Relaxed structures from a DFT study of a free-standing 0.99 nm diameter [111] nanowire of Nb (Im-3m); 12 atoms per repeat

They can include metastable forms, forms that only their symmetry keeps from distorting, and reference structures, such as a clean host or a free molecule. Many lattices were held, and may come from another functional.

A wire (12 Nb atoms), relaxed in PBEsol:
12
Lattice="2.8751 0 0 0 19.3 0 0 -9.65 16.7143" pbc="T F F"
Nb 1.012 3.572 4.719
Nb 1.863 6.078 4.719
Nb 1.917 2.164 6.821
Nb 0.958 7.486 6.821
Nb 0 4.825 6.857
Nb 2.821 1.047 9.091
Nb 0.958 3.526 9.107
Nb 1.917 6.124 9.107
Nb 0.054 8.603 9.091
Nb 1.97 2.301 11.262
Nb 0.905 7.349 11.262
Nb 0 4.825 11.429

A wire (12 Nb atoms), relaxed in r2SCAN:
12
Lattice="2.8751 0 0 0 19.3 0 0 -9.65 16.7143" pbc="T F F"
Nb 1.001 3.559 4.669
Nb 1.874 6.091 4.669
Nb 1.916 2.13 6.801
Nb 0 4.825 6.836
Nb 0.959 7.521 6.801
Nb 2.832 0.998 9.105
Nb 0.958 3.508 9.117
Nb 1.917 6.142 9.118
Nb 0.043 8.652 9.105
Nb 1.96 2.264 11.297
Nb 0.915 7.386 11.297
Nb 0 4.825 11.47

A wire (12 Nb atoms, net moment 2.1 μB), relaxed in r2SCAN:
12
Lattice="2.8751 0 0 0 19.3 0 0 -9.65 16.7143" pbc="T F F"
Nb 1.009 3.554 4.665
Nb 1.866 6.096 4.665
Nb 1.916 2.13 6.801
Nb 0 4.825 6.834
Nb 0.959 7.52 6.801
Nb 2.824 0.992 9.102
Nb 0.958 3.506 9.119
Nb 1.917 6.144 9.119
Nb 0.051 8.658 9.102
Nb 1.968 2.263 11.304
Nb 0.907 7.387 11.304
Nb 0 4.825 11.469
